Relaxed point defects in Cu2B2SeS3 (C2)

Each is one defect in a periodic cell, named by the atoms that it adds and removes. Nearby atoms may have rearranged, and its site needn't be the most stable one. Unless it was free, the lattice is the bulk crystal's, which may come from another functional.

B in place of one Cu atom (B17Cu15S24Se8, charge +1, atomic moments summing to 0.5 μB), relaxed in r2SCAN:
64
Lattice="-4.873 0 8.9965 -10.4371 0 -0.0126 -2.4365 -10.0265 4.4983" pbc="T T T"
S -8.543 -1.147 1.374
B -9.981 -2.327 1.793
S -6.422 -3.931 2.258
S -11.618 -1.228 2.293
B -8.042 -4.889 2.767
B -2.872 -2.322 2.835
S -4.26 -6.173 3.092
S -9.524 -3.653 3.14
S -4.348 -1.143 3.144
Cu -5.944 -7.49 3.874
Cu -11.182 -5.052 3.869
Cu -5.969 -2.53 3.964
Se -2.44 -8.463 4.472
Se -7.648 -5.958 4.503
Se -12.85 -3.431 4.493
Se -7.692 -0.981 4.507
Cu -4.172 -9.988 5.027
Cu -4.143 -4.971 5.038
Cu -9.362 -7.511 5.065
Cu -9.41 -2.52 5.128
S -5.842 -8.679 5.815
S -11.026 -6.184 5.866
S -5.788 -3.674 5.909
S -11.049 -1.178 5.905
B -7.301 -9.906 6.243
B -12.535 -7.351 6.176
B -7.256 -4.909 6.267
B -12.468 -2.406 6.291
S -3.688 -6.404 6.71
S -8.927 -8.928 6.758
S -8.875 -3.95 6.768
S -14.087 -1.427 6.751
B -5.269 -7.435 7.176
B -10.492 -9.967 7.276
B -10.504 -4.91 7.257
B -5.269 -2.376 7.271
S -12.109 -8.708 7.587
S -6.717 -6.21 7.644
S -11.987 -3.713 7.641
S -6.753 -1.168 7.604
B -13.65 -9.715 7.889
Cu -8.393 -7.528 8.433
Cu -13.668 -5.027 8.449
Cu -8.403 -2.516 8.444
Se -15.137 -8.642 8.816
Se -10.09 -5.969 8.995
Se -15.329 -3.382 9.05
Se -10.106 -0.963 9.01
Cu -11.786 -7.53 9.548
Cu -6.516 -10.011 9.583
Cu -6.55 -4.986 9.59
Cu -11.792 -2.536 9.571
S -8.191 -8.705 10.352
S -13.426 -6.184 10.377
S -8.183 -3.621 10.403
B -9.688 -9.915 10.724
B -9.675 -4.88 10.749
B -14.808 -7.452 10.793
S -16.47 -6.512 11.146
S -11.301 -8.954 11.222
B -7.676 -7.423 11.714
B -12.908 -9.954 11.751
S -14.359 -8.712 12.128
Cu -16.046 -10.022 12.919

One Cu vacancy (B32Cu31S48Se16, charge -1), relaxed in r2SCAN:
127
Lattice="-8.0006 -10.0265 -4.5108 8.0006 -10.0265 4.5108 -12.8736 0 4.4857" pbc="T T T"
S -6.15 -11.191 -3.132
B -7.644 -12.396 -2.756
S -4.002 -13.948 -2.254
S -9.195 -11.417 -2.196
B -10.784 -12.402 -1.757
B -5.655 -9.881 -1.766
B -5.621 -14.912 -1.744
S -7.082 -13.686 -1.384
S -12.28 -11.189 -1.386
S -7.14 -8.708 -1.42
Cu -3.514 -17.533 -0.56
Cu -8.733 -15.021 -0.579
Cu -13.946 -12.522 -0.6
Cu -3.53 -12.509 -0.575
Cu -19.178 -10.013 -0.597
Cu -13.943 -7.512 -0.588
Cu -3.522 -7.509 -0.584
Cu -8.734 -5.013 -0.589
Cu -3.511 -2.49 -0.566
Se -0.004 -18.485 -0.001
Se -5.219 -15.982 0.003
Se -10.44 -13.48 -0.001
Se -15.65 -10.97 -0.017
Se -5.249 -10.964 -0.017
Se -10.287 -8.522 -0.029
Se 0.001 -8.464 0.005
Se -5.234 -5.968 -0.008
Cu -12.084 -9.97 0.533
Cu -6.962 -7.549 0.513
Cu -1.71 -15.028 0.568
Cu -6.981 -12.498 0.573
Cu -1.714 -10.011 0.568
Cu -1.711 -5.001 0.567
Cu -1.697 -0.021 0.601
S -8.633 -11.159 1.34
S -3.342 -18.711 1.394
S -8.576 -16.202 1.375
S 1.874 -16.191 1.374
S -13.799 -13.689 1.363
S -3.363 -13.691 1.377
S 1.862 -11.186 1.383
S -13.776 -8.687 1.361
S -3.369 -8.681 1.372
S -8.581 -6.181 1.37
S 1.86 -6.17 1.387
S -3.352 -3.67 1.383
B -10.043 -17.426 1.738
B -15.263 -14.918 1.73
B 0.396 -12.413 1.75
B -15.26 -9.899 1.728
B -4.847 -9.909 1.729
B -10.058 -7.43 1.704
B -4.822 -4.897 1.736
B -4.804 -19.936 1.755
B 0.419 -17.433 1.76
B -4.823 -14.924 1.756
B -10.023 -12.405 1.751
B 0.394 -7.398 1.751
S -6.428 -18.964 2.247
S -11.659 -16.457 2.23
S -1.209 -16.454 2.237
S -6.441 -13.947 2.241
S -11.657 -11.441 2.228
S -1.219 -11.44 2.249
S -16.878 -8.933 2.225
S -6.461 -8.949 2.226
S -11.655 -6.44 2.228
S -6.435 -3.925 2.239
S 4.009 -13.95 2.266
S 4.004 -8.934 2.263
S -1.219 -6.428 2.252
B -8.043 -19.932 2.75
B -13.267 -17.434 2.74
B -13.265 -12.403 2.736
B -8.083 -9.937 2.724
B -13.263 -7.404 2.735
B -2.835 -7.403 2.748
B -8.05 -4.902 2.736
B -2.794 -17.451 2.799
B -8.048 -14.92 2.755
B 2.394 -14.924 2.758
B -2.835 -12.413 2.753
B 2.393 -9.909 2.763
S -9.516 -18.707 3.114
S -14.735 -16.2 3.104
S -4.279 -16.21 3.13
S -9.515 -13.702 3.129
S 0.923 -13.693 3.125
S -14.739 -11.183 3.107
S -4.304 -11.186 3.114
S -9.521 -8.678 3.117
S 0.924 -8.681 3.129
S -14.731 -6.179 3.107
S -4.306 -6.182 3.116
S -9.514 -3.67 3.113
Cu -11.171 -15.031 3.911
Cu -5.958 -12.523 3.918
Cu -11.175 -10.02 3.907
Cu -0.734 -10.016 3.926
Cu -5.969 -7.535 3.903
Cu -11.176 -5.015 3.902
Se -7.644 -15.983 4.497
Se -12.874 -13.47 4.483
Se -2.432 -13.477 4.498
Se -7.661 -10.972 4.494
Se 2.785 -10.969 4.511
Se -2.436 -8.464 4.497
Se -7.654 -5.956 4.491
Se -12.871 -3.453 4.486
Cu -9.359 -17.531 5.058
Cu -4.145 -15.031 5.071
Cu -9.361 -12.526 5.071
Cu 1.074 -12.521 5.073
Cu -4.148 -10.016 5.064
Cu -9.366 -7.509 5.062
Cu 1.073 -7.512 5.079
Cu -4.149 -4.997 5.06
Cu -9.371 -2.491 5.061
S -5.792 -13.693 5.876
S -0.574 -11.185 5.883
S -5.799 -8.684 5.87
B -7.256 -14.921 6.246
B -2.041 -12.415 6.249
B -7.262 -9.914 6.244
S -3.652 -11.443 6.745
B -5.265 -12.417 7.256
S -6.727 -11.186 7.627
